Relaxed structures: amorphous Co69P20Mo6B5

A learned potential made each cell by melting and quenching, and DFT then relaxed it at 0 K.

A cell of the glass, with its volume free (5 B, 69 Co, 6 Mo and 20 P atoms), relaxed in r2SCAN:
100
Lattice="10.3001 0 0 0 10.3001 0 0 0 10.3001" pbc="T T T"
Co 1.74 3.145 0.157
Co 7.786 4.894 0.374
Co 0.706 0.886 0.563
P 9.823 6.908 0.607
Co 1.96 7.187 0.6
Mo 9.334 2.747 0.803
Co 5.244 4.319 0.826
Co 0.275 9.016 1.047
Co 2.946 1.011 1.24
Co 5.39 1.639 1.187
Co 0.309 5.026 1.162
Mo 5.838 9.063 1.327
Co 2.795 5.015 1.406
P 6.866 6.744 1.393
Co 4.606 6.763 1.464
P 3.563 3.006 1.596
Co 8.337 8.303 1.61
Co 3.193 8.945 1.635
Mo 8.13 0.587 1.656
Co 7.181 3.132 2.138
Co 1.22 2.874 2.434
B 1.462 8.382 2.45
Co 8.738 4.799 2.818
Co 0.15 6.941 2.755
Co 1.549 0.11 2.863
Co 6.385 5.235 2.853
P 10.006 1.43 2.958
B 4.329 5.442 3.026
Co 4.499 0.142 3.086
Co 2.781 6.851 3.132
P 6.35 1.319 3.151
Co 5.01 3.289 3.239
P 0.647 4.779 3.384
Mo 9.517 9.368 3.526
Co 2.994 1.893 3.598
Co 7.925 7.065 3.588
Co 5.366 7.27 3.731
Co 6.917 9.457 3.756
Co 2.771 4.445 3.853
P 3.806 8.656 4.03
Co 1.545 8.483 4.439
Co 8.17 1.251 4.544
Co 9.818 3.143 4.551
Co 7.285 3.598 4.565
P 9.886 7.372 4.856
Co 0.517 0.618 5.012
Co 5.427 1.534 5.105
Co 4.92 5.155 5.057
Co 1.269 6.018 5.106
P 3.841 3.117 5.162
Co 9.011 5.369 5.178
Mo 2.926 0.155 5.334
P 6.661 6.657 5.35
Co 1.666 2.696 5.646
Co 3.447 7.071 5.701
Co 8.222 8.347 5.718
Co 5.436 8.953 5.817
B 9.216 10.115 5.86
B 8.692 3.708 6.328
Co 7.398 0.12 6.533
Co 2.813 4.748 6.57
Co 9.481 1.805 6.694
Co 7.084 4.977 6.697
Mo 0.653 8.79 6.708
Co 7.175 2.395 6.838
Co 5.224 3.53 6.844
P 5.34 0.622 7.044
Co 3.615 1.922 7.017
Co 0.216 4.308 7.154
Co 1.442 0.774 7.33
P 1.037 6.343 7.3
Co 9.063 6.49 7.42
Co 6.813 7.352 7.456
Co 4.782 5.707 7.608
P 4.72 7.895 7.605
Co 3.537 9.752 7.722
P 1.895 3.042 7.904
Co 8.638 9.02 8.023
Co 2.682 7.354 8.234
Co 8.417 3.68 8.421
B 7.479 5.693 8.576
Co 6.012 9.508 8.598
P 0.022 10.222 8.822
Co 5.366 1.813 8.891
Co 0.116 2.164 8.851
Co 3.758 3.819 8.886
Co 6.138 4.142 8.867
Co 8.178 1.121 9.011
Co 0.3 7.753 9.042
Co 2.813 1.429 9.211
Co 1.684 5.326 9.184
P 10.161 4.278 9.459
Co 2.018 9.409 9.601
Co 5.883 6.414 9.688
Co 8.131 7.284 9.65
P 3.721 5.909 9.845
Co 4.162 8.246 9.822
P 4.432 0.119 10.128
P 7.68 9.456 10.061
P 6.993 2.613 10.243

A cell of the glass, with its volume free (5 B, 69 Co, 6 Mo and 20 P atoms), relaxed in r2SCAN:
100
Lattice="10.3006 0 0 0 10.3006 0 0 0 10.3006" pbc="T T T"
Co 9.773 9.19 0.346
Co 5.782 8.487 0.443
Co 3.449 9.362 0.383
P 3.235 2.101 0.578
B 6.206 6.48 0.737
Co 3.385 4.338 0.796
Mo 3.852 6.893 0.761
Co 1.496 7.916 0.945
P 9.235 0.753 1.203
Co 9.017 3.182 1.167
P 9.671 7.214 1.243
Mo 1.479 0.476 1.298
Co 5.316 2.71 1.323
Co 1.306 2.997 1.255
Co 7.917 5.647 1.692
P 5.943 10.244 1.711
Co 5.524 5.062 2.022
Co 7.897 8.953 1.961
Mo 0.935 5.63 2.142
Co 7.48 1.37 2.237
Co 3.962 0.768 2.281
P 7.16 3.581 2.265
B 2.551 9.156 2.312
Co 4.51 8.726 2.512
P 3.486 5.405 2.747
Co 10.047 1.752 2.863
Co 6.377 7.282 2.906
Co 3.353 3.107 3.001
Co 2.569 7.356 3.148
Mo 0.315 9.156 3.108
P 1.148 3.416 3.384
Co 9.008 6.854 3.351
Co 1.875 1.232 3.775
Co 5.759 2.326 3.796
Co 6.361 10.053 3.921
Co 7.214 5.054 4.008
Co 8.251 2.836 4.132
P 8.197 8.792 4.082
Co 9.828 4.7 4.269
Co 2.905 9.504 4.354
Co 8.808 0.501 4.476
P 3.968 1.324 4.517
Co 2.18 5.258 4.544
Co 0.635 7.041 4.546
Co 4.669 4.361 4.582
Co 4.624 8.095 4.68
P 5.647 6.274 4.89
Co 0.144 2.329 5.14
B 2.699 7.25 5.136
Co 7.586 7.201 5.297
P 0.771 10.28 5.27
Co 2.585 3.065 5.468
P 6.65 3.53 5.587
Co 7.17 1.422 5.914
Co 9.695 8.509 6.017
Co 5.058 10.122 6.008
P 0.793 4.331 6.102
Co 9.434 6.073 6.208
Co 7.451 9.443 6.227
Co 4.853 2.409 6.272
Co 3.947 6.086 6.303
Co 2.719 0.74 6.35
Co 8.787 3.564 6.528
Co 3.214 8.506 6.645
Co 9.554 0.773 6.722
Co 6.714 5.444 6.686
Co 1.478 6.726 6.78
Co 5.697 7.803 6.813
P 3.646 4.026 7.15
Co 1.154 2.303 7.356
Co 1.131 9.537 7.414
Co 7.978 7.325 7.659
P 4.405 1.042 7.878
Co 6.742 3.299 7.88
B 4.132 7.186 7.976
Co 6.499 0.564 8.075
P 8.304 1.842 8.106
Co 0.203 4.848 8.069
P 8.239 5.167 8.275
Co 8.886 9.496 8.356
Co 4.557 9.185 8.569
Mo 10.281 7.318 8.707
P 6.716 8.769 8.68
Co 3.636 5.449 8.798
Co 2.472 7.703 8.919
Co 2.62 0.877 9.025
Co 5.855 6.613 8.983
Co 4.739 3.12 9.117
Co 2.209 3.397 9.082
Mo 10.234 1.359 9.415
P 1.332 9.438 9.563
P 0.182 3.719 9.901
Co 1.574 5.685 9.972
Co 5.034 0.787 10.128
Co 7.141 2.203 10.057
Co 6.933 4.544 10.118
B 5.044 5.11 10.202
Co 9.333 5.459 10.171
Co 7.938 7.515 10.18
Co 7.56 10.233 10.245

A cell of the glass, with its volume free (5 B, 69 Co, 6 Mo and 20 P atoms), relaxed in r2SCAN:
100
Lattice="10.2704 0 0 0 10.2704 0 0 0 10.2704" pbc="T T T"
P 1.219 7.552 0.009
Co 0.795 9.775 0.013
P 9.067 5.379 0.142
Co 2.873 6.141 0.223
Co 6.483 0.953 0.426
Co 3.124 8.71 0.449
Co 6.964 4.874 0.461
Co 5.323 6.728 0.498
Co 8.61 9.755 0.557
Co 8.322 2.846 0.76
Co 4.51 4.348 0.849
Co 5.998 8.97 0.84
Co 2.221 3.325 0.905
Co 2.796 0.902 1.039
Co 7.629 7.092 1.022
Co 0.26 1.433 1.228
Co 0.742 5.367 1.3
Co 10.021 8.073 1.715
P 7.951 1.145 2.022
B 0.402 3.447 1.968
P 3.829 2.681 2.215
Co 6.084 2.827 2.177
P 4.05 6.226 2.204
Co 8.739 4.751 2.349
P 4.117 9.365 2.317
Co 2.065 7.217 2.364
P 7.761 8.823 2.413
Co 1.653 9.639 2.379
Co 6.184 0.116 2.868
Co 2.726 4.618 2.874
Mo 6.287 5.365 2.86
Co 5.642 7.817 2.999
Co 1.628 2.09 3.058
Co 9.299 2.471 3.091
P 0.019 6.241 3.14
Co 9.476 10.227 3.1
Co 8.201 6.98 3.416
Co 3.812 0.888 3.511
Co 0.509 4.185 3.908
P 5.821 1.795 4.146
Co 4.496 3.475 4.203
Co 7.174 3.563 4.222
Mo 0.456 8.312 4.335
Co 3.215 8.528 4.278
P 1.723 0.206 4.42
Co 4.25 6.101 4.504
Co 1.761 6.208 4.604
Co 7.484 9.067 4.589
Co 7.974 1.188 4.797
P 9.099 3.355 5.137
P 2.392 3.997 5.071
P 5.373 8.201 5.13
Co 0.479 1.812 5.242
Co 9.386 5.915 5.25
B 8.748 7.795 5.252
Co 5.591 0.101 5.433
P 5.886 4.885 5.484
Co 6.965 6.773 5.64
Co 9.509 9.861 5.941
Mo 3.325 1.207 6.034
B 2.68 7.413 6.022
Co 1.788 9.274 6.297
Mo 6.029 2.536 6.433
Co 4.121 4.148 6.536
Co 7.77 4.497 6.561
Co 0.672 7.066 6.663
Co 4.011 9.014 6.71
P 7.304 0.493 6.804
Co 0.097 4.292 6.802
Co 4.713 6.729 6.849
Co 2.375 5.524 6.856
Co 8.977 2.098 7.022
Co 2.062 2.901 7.005
Co 8.677 7.845 7.169
Co 6.481 8.744 7.171
Co 0.689 0.819 7.491
P 9.202 5.876 7.723
B 4.086 2.523 7.779
Co 5.02 0.592 7.855
B 0.339 2.864 8.179
Co 0.477 8.85 8.159
Co 2.608 7.546 8.264
Co 8.62 9.945 8.311
Co 5.58 4.039 8.525
Mo 6.917 6.331 8.497
Co 2.764 10.06 8.538
Co 7.147 1.868 8.626
Co 8.469 3.886 8.741
Mo 2.763 4.115 8.945
Co 0.839 5.78 8.9
P 4.431 5.962 8.881
Co 4.917 8.333 8.906
Co 9.477 1.502 9.398
Co 1.684 1.802 9.382
P 7.278 8.524 9.372
Co 9.317 7.45 9.58
Co 4.255 2.125 9.739
P 4.554 10.267 9.994
Co 0.187 3.584 10.092
P 6.181 2.999 10.263

A cell of the glass, with its volume free (5 B, 69 Co, 6 Mo and 20 P atoms), relaxed in r2SCAN:
100
Lattice="10.2975 0 0 0 10.2975 0 0 0 10.2975" pbc="T T T"
P 2.146 1.489 0.024
Co 1.21 5.485 0.012
Co 8.662 9.459 0.132
P 9.078 1.421 0.206
Co 0.405 2.871 0.215
P 5.34 6.779 0.461
Co 4.476 2.178 0.65
P 6.543 9.389 0.838
Co 7.06 1.199 0.854
P 7.218 4.521 0.905
P 1.905 7.381 0.903
Co 3.83 8.285 0.893
Co 3.456 5.655 0.978
Co 7.44 7.237 0.96
Co 0.497 0.279 1.428
P 10.291 4.572 1.633
Mo 9.861 7.447 1.591
Co 3.144 0.363 1.656
Co 2.115 3.657 1.711
Co 8.58 3.003 1.761
Co 6.069 3.049 2.132
Co 5.833 5.609 2.244
Co 5.441 0.471 2.408
Co 8.396 5.492 2.428
Co 5.768 8.201 2.48
Co 8.044 9.853 2.584
P 1.718 1.66 2.678
Co 1.521 5.883 2.745
Co 2.02 8.605 2.735
B 7.328 1.66 2.83
B 4.059 9.218 2.787
Co 3.928 2.428 2.989
P 3.611 4.637 2.985
Co 3.837 6.843 3.001
P 10.146 9.2 3.179
Co 7.795 7.603 3.548
Co 10.061 4.447 3.791
Co 3.238 0.457 4.1
Co 0.337 0.841 4.14
Co 7.749 3.455 4.145
Co 5.376 4.205 4.186
P 7.326 5.619 4.313
Co 10.112 7.044 4.258
Co 5.892 1.77 4.38
Mo 1.906 3.229 4.47
P 2.19 7.047 4.523
Mo 6.268 9.475 4.51
Co 8.151 1.083 4.575
Co 3.807 8.505 4.619
Co 5.567 6.863 4.806
P 9.674 2.651 5.023
Co 8.927 9.249 5.009
B 3.84 2.284 5.085
Co 1.294 9.053 5.061
Co 3.631 4.86 5.55
Co 1.209 5.443 5.597
Co 9.091 5.244 5.76
Co 1.874 1.1 6.025
Co 4.626 0.787 6.234
Co 5.368 3.022 6.254
Co 6.656 4.963 6.296
Mo 7.686 7.452 6.266
P 10.157 7.868 6.322
P 3.1 9.558 6.367
Co 9.713 0.776 6.59
Co 7.709 2.457 6.595
Co 3.31 7.004 6.594
Co 5.232 8.689 6.565
Co 7.252 10.245 6.599
Co 0.562 3.236 6.73
Co 3.081 2.911 6.99
P 5.487 6.655 7.216
Co 1.313 9.198 7.56
B 0.951 1.542 7.726
Co 2.062 5.103 7.745
Co 8.511 4.398 7.809
Co 4.568 4.63 7.769
B 6.441 3.719 7.911
Co 10.03 6.385 7.903
Co 9.043 9.087 7.885
P 5.501 0.04 8.056
Co 2.835 0.883 8.301
Co 9.394 2.28 8.445
P 1.927 7.163 8.359
Co 5.109 2.224 8.548
Co 3.705 8.749 8.504
P 0.272 4.213 8.714
Co 7.544 0.739 8.787
Co 6.767 5.615 8.796
Mo 6.527 8.307 8.895
Co 4.028 6.479 9.035
Co 0.303 0.332 9.197
P 8.69 7.311 9.407
Co 7.336 3.1 9.538
Mo 2.898 3.584 9.492
Co 0.467 8.102 9.624
Co 4.834 0.03 10.118
Co 8.986 5.246 10.141
Co 2.239 9.593 10.06
Co 5.205 4.346 10.185
